Relaxed structures from a DFT study of C on Si's site near the interface of SiO2 on the polar faces of 4H-SiC

They can include metastable forms and reference structures, such as a clean host or a free molecule. Learned potentials proposed many of the starting structures, and made any amorphous part.

A periodic cell (C92H8O63Si119, charge -1, net moment 1 μB), relaxed in r2SCAN:
282
Lattice="11.0972 0 0 -0.4268 11.089 0 -0.8096 0.6209 25.9901" pbc="T T T"
C 4.051 4.666 0.51
C 3.177 7.636 0.637
C 7.941 1.044 0.733
C 4.905 1.637 0.668
C 0.956 5.295 0.653
C 10.796 0.144 0.794
C 1.851 2.396 0.77
C 9.951 3.137 0.816
C 6.979 3.883 0.804
C 6.3 6.928 0.828
C 0.18 8.38 0.766
C 8.208 8.852 0.818
C 5.279 9.832 0.798
C 2.295 10.578 0.761
Si 10.656 6.624 0.97
Si 3.6 2.915 1.239
Si 2.71 5.872 1.166
C 8.828 6.262 1.179
Si 5.738 5.164 1.327
Si 1.876 8.831 1.346
Si 7.018 10.289 1.285
Si 1.427 0.674 1.389
Si 6.568 2.171 1.362
Si 0.569 3.62 1.375
Si 8.636 4.423 1.424
Si 4.891 8.098 1.359
Si 9.943 9.492 1.402
Si 4.005 11.052 1.374
Si 9.593 1.419 1.505
C 7.779 7.336 1.452
C 2.724 5.857 3.118
C 7.804 7.364 3.105
C 6.564 2.16 3.248
C 3.592 2.911 3.167
C 5.693 5.123 3.213
C -0.255 6.582 3.17
C 4.841 8.093 3.234
C 1.878 8.819 3.23
C 7.003 10.335 3.199
C 1.44 0.682 3.268
C 9.569 1.407 3.339
C 0.589 3.627 3.256
C 8.691 4.357 3.294
C 9.975 9.539 3.268
C 4.003 11.047 3.252
Si 5.281 3.399 3.844
Si 2.307 4.144 3.808
Si 10.419 4.897 3.84
Si 7.409 5.629 3.825
Si 4.411 6.358 3.821
Si 1.423 7.071 3.791
Si 9.56 7.786 3.798
Si 6.56 8.592 3.818
Si 6.14 0.443 3.863
Si 3.155 1.192 3.855
Si 0.181 1.918 3.913
Si 8.268 2.647 3.901
Si 3.569 9.317 3.867
Si 0.591 10.034 3.873
Si 8.701 10.763 3.894
C 5.287 3.392 5.748
C 2.317 4.137 5.728
C 10.417 4.864 5.747
C 7.414 5.623 5.729
C 4.424 6.356 5.728
C 1.461 7.084 5.722
C 9.547 7.812 5.724
C 6.567 8.576 5.727
C 6.142 0.427 5.759
C 3.158 1.185 5.762
C 0.174 1.909 5.793
C 8.268 2.64 5.782
C 3.579 9.315 5.763
C 0.596 10.04 5.772
C 8.697 10.768 5.778
Si 8.706 4.38 6.35
Si 5.705 5.128 6.348
Si -0.248 6.59 6.337
Si 7.844 7.343 6.346
Si 1.454 0.678 6.395
Si 9.554 1.407 6.382
Si 6.559 2.148 6.378
Si 3.585 2.906 6.38
Si 0.609 3.646 6.363
Si 2.728 5.861 6.364
Si 4.86 8.078 6.361
Si 1.878 8.8 6.374
Si 9.981 9.532 6.372
Si 6.991 10.287 6.387
Si 4.009 11.036 6.387
C 8.709 4.37 8.241
C 5.707 5.122 8.239
C -0.237 6.594 8.232
C 7.842 7.343 8.232
C 1.457 0.679 8.291
C 9.556 1.4 8.259
C 6.558 2.136 8.265
C 3.591 2.896 8.285
C 0.621 3.639 8.252
C 2.736 5.853 8.273
C 4.866 8.074 8.263
C 1.884 8.805 8.275
C 9.989 9.541 8.271
C 6.993 10.289 8.286
C 4.012 11.03 8.289
Si 10.018 3.118 8.843
Si 6.973 3.869 8.832
Si 9.143 6.125 8.817
Si 7.854 0.926 8.912
Si 4.86 1.662 8.936
Si 1.886 2.412 8.917
Si 4.012 4.62 8.908
Si 1.029 5.359 8.898
Si 6.146 6.842 8.88
Si 3.167 7.575 8.908
Si 0.176 8.308 8.891
Si 8.278 9.054 8.895
Si 5.288 9.793 8.917
Si 2.309 10.53 8.911
Si -0.685 11.272 8.9
C 10.034 3.101 10.711
C 6.969 3.856 10.688
C 9.146 6.125 10.673
C 7.862 0.928 10.828
C 1.889 2.416 10.83
C 4.021 4.617 10.822
C 1.034 5.35 10.817
C 6.15 6.836 10.784
C 3.176 7.574 10.821
C 0.177 8.302 10.79
C 8.281 9.051 10.796
C 5.294 9.79 10.827
C 2.31 10.53 10.806
C -0.685 11.279 10.8
C 4.863 1.657 10.87
Si 8.716 4.361 11.103
Si 1.455 0.681 11.41
Si 6.59 2.17 11.449
Si 5.755 5.099 11.387
Si -0.273 6.567 11.394
Si 7.867 7.305 11.385
Si 1.881 8.804 11.419
Si 9.998 9.548 11.397
Si 7.007 10.283 11.439
Si 9.572 1.431 11.452
Si 3.584 2.908 11.496
Si 0.587 3.628 11.454
Si 2.747 5.85 11.452
Si 4.886 8.066 11.461
Si 4.006 11.003 11.479
C 8.726 4.341 12.829
C 1.465 0.68 13.272
C 5.802 5.082 13.272
C -0.297 6.536 13.301
C 7.889 7.273 13.286
C 1.868 8.799 13.3
C 10.006 9.561 13.272
C 7.012 10.278 13.33
C 9.572 1.454 13.442
C 6.607 2.177 13.387
C 0.552 3.628 13.417
C 2.77 5.862 13.364
C 4.908 8.056 13.409
C 4.01 10.982 13.407
C 3.571 2.924 13.463
Si 7.623 5.441 13.802
Si 9.585 7.816 13.85
Si 8.343 2.881 13.887
Si 10.182 4.796 13.857
Si 4.543 6.3 13.925
Si 1.408 7.075 13.902
Si 0.608 10.047 13.892
Si 8.718 10.777 13.94
Si 6.163 0.425 13.963
Si 3.154 1.15 13.963
Si 0.215 1.875 14.003
Si 5.336 3.413 13.964
Si 2.238 4.196 14.043
Si 6.652 8.526 13.966
Si 3.548 9.216 14.038
C 8.704 4.41 15.155
H 1.247 7.147 15.35
O 9.53 7.941 15.483
O 0.67 10.211 15.541
O 6.084 0.41 15.582
O 2.956 1.032 15.597
O 5.504 3.621 15.599
O 4.789 6.165 15.558
O 6.979 8.556 15.603
O 8.723 10.511 15.576
O 0.426 1.656 15.668
O 2 4.473 15.665
O 3.334 8.936 15.661
Si 8.478 8.997 16.14
Si 1.535 0.543 16.229
H 8.682 4.446 16.242
Si 5.192 4.915 16.522
Si 6.249 0.691 17.147
H 10.396 1.697 17.117
Si 2.405 5.123 17.101
O 2.437 6.741 17.102
Si 3.093 8.23 17.119
O 7.461 1.734 17.352
O 3.89 4.575 17.418
O 6.292 5.274 17.647
O 4.901 1.373 17.743
O 8.755 8.926 17.707
O 4.557 8.141 17.792
O 1.244 11.493 17.828
O 6.117 10.346 17.854
O 10.021 1.46 17.977
O 2.118 9.098 18.077
O 1.512 4.548 18.321
Si 8.621 2.101 18.418
O 8.744 3.726 18.505
Si 5.599 9.023 18.644
O 8.97 6.442 18.703
Si 8.413 7.95 18.948
Si 1.505 10.321 18.947
Si 4.583 2.164 19.124
O 6.798 8.024 19.067
O 3.016 2.535 19.204
Si 5.91 5 19.242
O 5.512 3.441 19.36
Si 8.733 5.027 19.478
Si 1.924 3.639 19.617
O 0.081 10.017 19.635
H 4.865 5.889 19.736
O 8.188 1.42 19.825
O 4.871 9.535 19.976
O 7.256 5.172 20.127
O 0.571 2.936 20.163
O 2.533 10.656 20.178
O 4.996 1.145 20.3
O 9.09 8.554 20.27
O 9.844 4.802 20.617
Si 4.09 10.745 20.687
O 2.546 4.548 20.829
Si -0.958 9.653 20.821
Si 8.71 1.123 21.327
Si -0.45 3.556 21.278
O 9.286 10.928 21.346
O 1.308 6.688 21.635
O 9.599 2.425 21.743
O -0.118 8.965 22.024
Si 1.784 5.202 22.112
O 4.566 10.638 22.23
O 7.396 0.888 22.272
O 0.517 4.195 22.429
Si 0.388 7.57 22.651
O -0.855 6.577 22.963
Si 5.665 11.451 23.13
O 2.644 5.442 23.455
O 5.238 1.476 23.905
O 1.291 7.843 23.974
O 8.85 4.586 24.159
O 4.214 3.685 24.27
O 6.809 8.124 24.343
O 2.345 10.112 24.333
O 6.182 10.518 24.33
O -0.029 11.318 24.346
O 2.639 1.587 24.363
O 9.737 2.102 24.36
Si 9.857 5.899 24.381
O 5.108 6.008 24.393
O 4.043 8.242 24.382
O 8.691 10.401 24.445
Si 3.723 5.158 24.635
Si 4.096 2.184 24.782
Si 2.498 8.565 24.785
Si 10.029 0.599 24.934
Si 5.413 7.511 24.93
Si 7.357 9.569 24.931
Si 1.48 11.338 24.911
Si 8.776 3.218 25.077
O 0.116 5.441 25.222
O 7.426 2.194 25.329
O 9.342 7.125 25.254
H 0.965 3.029 25.665
H 6.217 4.503 25.703
H -0.623 9.126 25.668
H 4.445 10.451 25.696

A periodic cell (C92H8O63Si119, charge -2), relaxed in r2SCAN:
282
Lattice="11.0972 0 0 -0.4268 11.089 0 -0.8096 0.6209 25.9901" pbc="T T T"
C 4.036 4.675 0.512
C 0.922 5.309 0.621
C 3.162 7.642 0.64
C 7.93 1.058 0.739
C 4.898 1.64 0.677
C 10.786 0.157 0.802
C 1.841 2.408 0.78
C 9.936 3.151 0.822
C 6.967 3.892 0.826
Si 10.578 6.645 0.772
C 6.293 6.931 0.839
C 0.164 8.399 0.757
C 8.206 8.867 0.82
C 5.271 9.836 0.807
C 2.284 10.581 0.769
C 8.812 6.25 1.056
Si 3.591 2.924 1.241
Si 2.682 5.881 1.16
Si 5.734 5.172 1.335
Si 7.015 10.296 1.288
Si 1.416 0.685 1.395
Si 6.563 2.187 1.374
Si 0.546 3.639 1.371
Si 8.634 4.5 1.408
C 7.804 7.301 1.445
Si 4.886 8.097 1.365
Si 1.857 8.829 1.352
Si 9.93 9.5 1.408
Si 3.997 11.055 1.38
Si 9.582 1.439 1.508
C 2.712 5.863 3.12
C 7.8 7.374 3.11
C 3.585 2.918 3.173
C 5.686 5.131 3.223
C -0.258 6.591 3.244
C 4.833 8.1 3.243
C 1.869 8.823 3.239
C 6.994 10.342 3.206
C 1.432 0.688 3.275
C 9.56 1.413 3.346
C 6.556 2.165 3.261
C 0.58 3.638 3.258
C 8.686 4.355 3.303
C 9.967 9.545 3.276
C 3.995 11.052 3.26
Si 5.276 3.408 3.845
Si 2.296 4.153 3.807
Si 10.405 4.911 3.841
Si 7.416 5.637 3.816
Si 4.402 6.362 3.82
Si 1.404 7.074 3.8
Si 9.553 7.782 3.797
Si 6.56 8.592 3.82
Si 6.134 0.448 3.866
Si 3.147 1.199 3.856
Si 0.171 1.929 3.911
Si 8.263 2.661 3.904
Si 3.561 9.32 3.869
Si 0.581 10.037 3.875
Si 8.693 10.769 3.894
C 2.31 4.143 5.734
C 7.409 5.628 5.736
C 4.419 6.361 5.735
C 1.466 7.092 5.742
C 9.536 7.822 5.739
C 6.557 8.583 5.739
C 6.134 0.432 5.767
C 3.151 1.19 5.768
C 0.167 1.914 5.797
C 8.259 2.641 5.794
C 5.281 3.397 5.755
C 10.41 4.861 5.762
C 3.572 9.322 5.771
C 0.589 10.043 5.78
C 8.69 10.773 5.784
Si 8.7 4.383 6.349
Si 5.702 5.134 6.346
Si -0.253 6.595 6.327
Si 7.837 7.349 6.346
Si 1.446 0.682 6.394
Si 9.545 1.41 6.382
Si 6.554 2.152 6.379
Si 3.579 2.913 6.379
Si 0.601 3.651 6.364
Si 2.724 5.868 6.368
Si 4.853 8.084 6.361
Si 1.873 8.804 6.379
Si 9.972 9.535 6.374
Si 6.983 10.291 6.388
Si 4.003 11.04 6.387
C 8.703 4.373 8.249
C 5.702 5.125 8.245
C -0.242 6.597 8.236
C 7.836 7.346 8.24
C 1.452 0.683 8.297
C 9.552 1.403 8.266
C 6.553 2.139 8.272
C 3.586 2.899 8.291
C 0.617 3.642 8.26
C 2.732 5.854 8.283
C 4.86 8.077 8.271
C 1.879 8.81 8.286
C 9.984 9.546 8.279
C 6.988 10.293 8.293
C 4.007 11.034 8.296
Si 10.013 3.121 8.843
Si 6.969 3.873 8.833
Si 9.139 6.128 8.817
Si 7.85 0.93 8.912
Si 4.856 1.664 8.936
Si 1.882 2.415 8.918
Si 4.008 4.623 8.909
Si 1.024 5.362 8.897
Si 6.14 6.844 8.881
Si 3.161 7.578 8.909
Si 0.171 8.31 8.891
Si 8.273 9.056 8.896
Si 5.284 9.796 8.917
Si 2.304 10.534 8.913
Si -0.69 11.275 8.902
C 10.03 3.103 10.716
C 6.965 3.857 10.694
C 9.142 6.127 10.678
C 7.859 0.93 10.834
C 1.887 2.417 10.837
C 4.018 4.618 10.829
C 1.031 5.351 10.823
C 6.146 6.838 10.79
C 3.172 7.576 10.827
C 0.173 8.303 10.796
C 8.278 9.052 10.801
C 5.29 9.792 10.832
C 2.307 10.532 10.812
C -0.688 11.281 10.807
C 4.859 1.658 10.876
Si 8.713 4.363 11.103
Si 1.452 0.683 11.413
Si 5.751 5.1 11.389
Si -0.277 6.569 11.395
Si 7.863 7.306 11.385
Si 1.877 8.806 11.421
Si 9.995 9.549 11.398
Si 7.004 10.284 11.439
Si 9.569 1.432 11.453
Si 6.586 2.171 11.45
Si 3.582 2.909 11.497
Si 0.584 3.63 11.455
Si 2.744 5.851 11.452
Si 4.882 8.067 11.461
Si 4.003 11.004 11.48
C 8.723 4.341 12.832
C 1.463 0.68 13.277
C 5.8 5.082 13.277
C -0.299 6.536 13.305
C 7.887 7.273 13.289
C 1.866 8.799 13.306
C 10.003 9.561 13.277
C 7.011 10.277 13.332
C 9.57 1.453 13.449
C 6.605 2.177 13.393
C 0.55 3.629 13.423
C 2.769 5.862 13.368
C 4.905 8.056 13.413
C 4.008 10.982 13.411
C 3.569 2.924 13.468
Si 7.621 5.441 13.803
Si 8.341 2.882 13.89
Si 10.18 4.796 13.858
Si 4.541 6.301 13.928
Si 1.405 7.074 13.903
Si 9.583 7.815 13.85
Si 0.606 10.047 13.894
Si 8.716 10.775 13.943
Si 6.163 0.422 13.962
Si 3.152 1.15 13.966
Si 0.213 1.875 14.007
Si 5.334 3.413 13.967
Si 2.237 4.196 14.043
Si 6.649 8.525 13.966
Si 3.546 9.216 14.04
C 8.702 4.412 15.158
H 1.246 7.144 15.352
O 9.529 7.936 15.485
O 0.669 10.209 15.546
O 6.09 0.391 15.582
O 2.956 1.031 15.602
O 5.503 3.621 15.604
O 4.789 6.166 15.562
O 6.977 8.551 15.605
O 8.72 10.506 15.581
O 0.426 1.654 15.674
O 2.005 4.47 15.668
O 3.335 8.933 15.667
Si 8.475 8.991 16.142
Si 1.536 0.54 16.233
H 8.682 4.449 16.244
Si 5.195 4.917 16.525
Si 6.262 0.669 17.145
H 10.405 1.689 17.117
Si 2.408 5.12 17.102
O 2.434 6.738 17.106
Si 3.095 8.225 17.122
O 7.479 1.705 17.349
O 3.895 4.581 17.424
O 6.297 5.273 17.649
O 4.917 1.357 17.735
O 8.751 8.911 17.708
O 4.56 8.127 17.795
O 1.248 11.486 17.83
O 6.125 10.325 17.857
O 10.037 1.451 17.98
O 2.125 9.094 18.082
O 1.516 4.535 18.317
Si 8.632 2.082 18.42
O 8.737 3.709 18.49
O 8.973 6.423 18.697
Si 5.602 9.007 18.65
Si 8.416 7.932 18.948
Si 1.509 10.316 18.953
Si 4.597 2.147 19.115
O 6.801 8.006 19.073
O 3.03 2.515 19.175
Si 5.922 4.986 19.245
O 5.526 3.426 19.349
Si 8.745 5.004 19.471
Si 1.943 3.617 19.605
O 0.084 10.009 19.635
H 4.878 5.87 19.749
O 8.202 1.404 19.827
O 4.87 9.523 19.977
O 0.594 2.904 20.146
O 7.27 5.152 20.127
O 2.538 10.653 20.181
O 5.007 1.132 20.292
O 9.101 8.532 20.266
O 9.866 4.763 20.591
Si 4.096 10.737 20.695
O 2.583 4.517 20.81
Si -0.949 9.629 20.825
Si 8.721 1.103 21.335
Si -0.421 3.527 21.266
O 9.287 10.9 21.345
O 1.378 6.676 21.596
O 9.629 2.397 21.735
O -0.097 8.931 22.008
Si 1.823 5.184 22.093
O 4.576 10.634 22.232
O 7.399 0.884 22.267
O 0.56 4.165 22.398
Si 0.433 7.533 22.62
O -0.778 6.478 22.854
Si 5.668 11.457 23.142
O 2.663 5.424 23.44
O 5.23 1.489 23.887
O 1.325 7.813 23.945
O 8.852 4.605 24.145
O 4.218 3.687 24.283
Si 9.896 5.898 24.309
O 6.8 8.151 24.327
O 2.315 10.105 24.331
O 6.18 10.539 24.346
O -0.038 11.348 24.349
O 2.644 1.582 24.368
O 9.721 2.122 24.364
O 5.106 6.016 24.39
O 4.049 8.251 24.4
O 8.683 10.427 24.437
Si 3.729 5.162 24.645
Si 4.097 2.186 24.794
Si 2.499 8.561 24.788
Si 10.017 0.62 24.944
Si 5.428 7.511 24.948
Si 7.359 9.579 24.94
Si 1.47 11.34 24.92
O 9.509 7.253 25.046
Si 8.765 3.246 25.088
O 0.114 5.403 25.195
O 7.413 2.213 25.332
H 0.956 3.038 25.675
H 6.211 4.514 25.725
H -0.616 9.209 25.668
H 4.437 10.451 25.705

A periodic cell (C92H8O63Si119, charge +2), relaxed in r2SCAN:
282
Lattice="11.0972 0 0 -0.4268 11.089 0 -0.8096 0.6209 25.9901" pbc="T T T"
O 9.669 5.672 0.369
C 4.163 4.662 0.482
C 6.217 6.987 0.535
C 8.185 8.984 0.547
C 4.975 1.663 0.622
C 3.208 7.622 0.593
C 10.85 0.044 0.725
C 7.994 1.046 0.717
C 1.948 2.349 0.74
C 7.147 3.952 0.703
C 1.116 5.237 0.748
C 0.163 8.217 0.733
C 5.305 9.852 0.743
C 2.329 10.54 0.725
C 10.102 2.978 0.794
C 7.472 7.709 0.994
Si 3.684 2.909 1.222
Si 5.847 5.193 1.239
Si 2.86 5.846 1.168
Si 7.02 10.347 1.228
Si 6.642 2.203 1.317
Si 8.86 4.246 1.307
Si -0.113 6.505 1.342
Si 4.884 8.133 1.289
Si 1.913 8.798 1.307
Si 9.955 9.422 1.327
Si 4.044 11.065 1.338
Si 1.48 0.627 1.356
Si 0.694 3.524 1.404
Si 9.674 1.305 1.49
C 7.915 7.303 2.132
C 3.664 2.9 3.143
C 2.811 5.833 3.11
C 1.496 0.65 3.232
C 6.639 2.159 3.197
C 8.809 4.372 3.174
C 5.805 5.133 3.154
C -0.21 6.531 3.194
C 4.929 8.068 3.18
C 1.929 8.787 3.191
C 10.012 9.477 3.221
C 7.068 10.293 3.158
C 4.063 11.036 3.213
C 9.642 1.358 3.315
C 0.672 3.583 3.262
C 7.921 7.321 3.467
Si 6.2 0.432 3.84
Si 3.216 1.174 3.845
Si 5.35 3.389 3.822
Si 2.392 4.116 3.824
Si 4.501 6.343 3.819
Si 1.544 7.054 3.814
Si 3.633 9.304 3.844
Si 0.249 1.872 3.922
Si 8.346 2.612 3.856
Si 10.504 4.815 3.881
Si 7.488 5.498 3.906
Si 9.712 7.788 3.949
Si 6.574 8.618 3.91
Si 0.647 10.013 3.858
Si 8.753 10.728 3.896
C 6.2 0.419 5.729
C 3.211 1.169 5.74
C 8.333 2.635 5.734
C 5.345 3.383 5.718
C 2.377 4.12 5.722
C 10.475 4.843 5.748
C 4.49 6.343 5.715
C 1.513 7.06 5.709
C 3.631 9.297 5.734
C 0.644 10.022 5.748
C 0.231 1.887 5.783
C 7.476 5.577 5.758
C 9.631 7.799 5.79
C 6.602 8.577 5.77
C 8.749 10.742 5.768
Si 1.511 0.661 6.402
Si 9.609 1.389 6.383
Si 6.616 2.14 6.368
Si 3.643 2.887 6.384
Si 0.674 3.618 6.382
Si 8.769 4.347 6.386
Si 5.749 5.104 6.373
Si 2.792 5.837 6.377
Si -0.177 6.56 6.389
Si 7.89 7.327 6.384
Si 4.898 8.066 6.392
Si 1.929 8.791 6.378
Si 10.043 9.536 6.414
Si 7.038 10.289 6.417
Si 4.063 11.023 6.383
C 9.597 1.391 8.248
C 6.606 2.128 8.245
C 8.757 4.354 8.246
C 5.748 5.111 8.242
C -0.187 6.575 8.248
C 7.884 7.331 8.24
C 1.502 0.665 8.281
C 3.639 2.884 8.274
C 0.668 3.625 8.251
C 2.781 5.841 8.268
C 4.902 8.063 8.27
C 1.927 8.792 8.263
C 10.033 9.535 8.282
C 7.035 10.285 8.291
C 4.057 11.019 8.273
Si 7.013 3.856 8.845
Si 9.185 6.111 8.839
Si 7.895 0.922 8.926
Si 4.905 1.651 8.941
Si 1.934 2.397 8.927
Si 10.064 3.103 8.859
Si 4.053 4.606 8.925
Si 1.077 5.341 8.921
Si 6.181 6.831 8.902
Si 3.205 7.563 8.926
Si 0.22 8.299 8.909
Si 8.316 9.049 8.917
Si 5.327 9.785 8.933
Si 2.353 10.52 8.916
Si -0.643 11.267 8.915
C 10.066 3.095 10.713
C 6.999 3.849 10.689
C 9.176 6.119 10.68
C 7.892 0.925 10.828
C 1.923 2.408 10.826
C 4.052 4.609 10.825
C 1.067 5.342 10.821
C 6.18 6.83 10.79
C 3.205 7.567 10.823
C 0.207 8.295 10.791
C 8.308 9.046 10.802
C 5.322 9.785 10.829
C 2.341 10.522 10.798
C -0.654 11.275 10.799
C 4.896 1.65 10.864
Si 8.746 4.354 11.117
Si 1.486 0.674 11.418
Si 5.784 5.093 11.405
Si -0.244 6.561 11.411
Si 7.894 7.3 11.406
Si 1.909 8.799 11.429
Si 10.026 9.543 11.408
Si 9.6 1.426 11.465
Si 6.619 2.165 11.464
Si 3.614 2.899 11.511
Si 0.618 3.62 11.466
Si 2.777 5.843 11.468
Si 4.913 8.061 11.479
Si 7.031 10.282 11.456
Si 4.032 10.999 11.489
C 8.746 4.34 12.838
C 1.483 0.677 13.271
C 5.822 5.082 13.282
C -0.278 6.535 13.308
C 7.908 7.273 13.298
C 1.884 8.798 13.297
C 10.021 9.559 13.272
C 7.025 10.284 13.341
C 9.59 1.453 13.433
C 6.626 2.179 13.392
C 0.572 3.626 13.411
C 2.79 5.858 13.367
C 4.924 8.056 13.417
C 4.022 10.982 13.406
C 3.589 2.919 13.471
Si 7.644 5.439 13.816
Si 8.362 2.88 13.897
Si 10.204 4.793 13.866
Si 4.558 6.3 13.939
Si 1.428 7.074 13.908
Si 9.603 7.818 13.867
Si 0.622 10.045 13.895
Si 8.735 10.78 13.944
Si 6.168 0.432 13.979
Si 3.165 1.145 13.981
Si 0.23 1.875 13.999
Si 5.353 3.414 13.979
Si 6.667 8.53 13.982
Si 3.558 9.218 14.045
Si 2.251 4.195 14.054
C 8.729 4.407 15.163
H 1.264 7.152 15.353
O 9.543 7.956 15.497
O 0.662 10.211 15.539
O 6.02 0.455 15.591
O 2.945 1.021 15.612
O 5.507 3.628 15.61
O 4.781 6.163 15.569
O 6.992 8.573 15.614
O 8.74 10.529 15.575
O 0.42 1.663 15.658
O 1.979 4.48 15.666
O 3.312 8.945 15.658
Si 8.491 9.019 16.15
Si 1.511 0.544 16.234
H 8.71 4.45 16.249
Si 5.167 4.913 16.54
H 10.368 1.771 17.086
Si 2.376 5.131 17.108
O 2.428 6.746 17.101
Si 3.045 8.25 17.118
Si 6.167 0.789 17.153
O 7.395 1.829 17.304
O 3.855 4.558 17.422
O 6.249 5.293 17.674
O 8.752 8.974 17.72
O 4.831 1.509 17.751
O 4.499 8.205 17.806
O 1.158 11.498 17.841
O 9.969 1.55 17.94
O 6.026 10.448 17.879
O 2.028 9.096 18.059
O 1.459 4.596 18.332
Si 8.562 2.178 18.366
O 8.693 3.793 18.548
Si 5.545 9.095 18.638
O 8.927 6.493 18.715
Si 8.357 7.997 18.941
Si 1.419 10.31 18.939
O 6.746 8.088 19.03
Si 4.511 2.261 19.159
Si 5.848 5.068 19.269
O 2.955 2.666 19.358
O 5.46 3.512 19.448
Si 8.663 5.097 19.507
O 8.106 1.453 19.746
Si 1.81 3.749 19.679
H 4.79 5.963 19.733
O 0.039 9.974 19.716
O 4.836 9.573 20.002
O 2.458 10.677 20.145
O 0.463 3.012 20.216
O 7.189 5.269 20.158
O 4.928 1.183 20.284
O 8.985 8.582 20.303
Si 4.002 10.786 20.636
O 9.742 4.883 20.696
Si 10.021 9.686 20.844
O 2.267 4.756 20.912
Si 8.603 1.168 21.24
Si -0.592 3.591 21.31
O 9.197 11 21.305
O 9.428 2.478 21.74
O 0.712 6.643 21.963
O 7.285 0.924 22.176
O -0.409 9.033 22.188
O 4.394 10.711 22.212
Si 1.494 5.246 22.25
O 0.313 4.149 22.572
Si 0.005 7.694 22.949
Si 5.554 11.515 23.001
O 2.466 5.532 23.533
O 9.757 7.044 23.72
O 5.254 1.557 23.879
O 1.094 7.977 24.12
O 4.099 3.708 24.179
O 5.084 5.985 24.224
O 6.794 8.148 24.186
O 3.935 8.179 24.154
O 6.09 10.536 24.172
O 9.82 2.068 24.301
O 8.751 4.558 24.274
O 2.429 10.132 24.314
O 8.691 10.424 24.259
O 0.013 11.222 24.306
O 2.627 1.597 24.363
Si 3.676 5.187 24.552
Si 5.341 7.523 24.65
Si 4.083 2.219 24.727
Si 2.465 8.574 24.724
Si 7.315 9.655 24.673
Si 9.61 5.846 24.778
Si 9.648 11.634 24.835
Si 1.516 11.32 24.869
Si 8.833 3.101 25.06
O 7.494 2.117 25.314
O 0.031 5.575 25.314
H 1.039 3.003 25.637
H 6.32 4.526 25.598
H -0.628 8.848 25.628
H 4.467 10.484 25.64
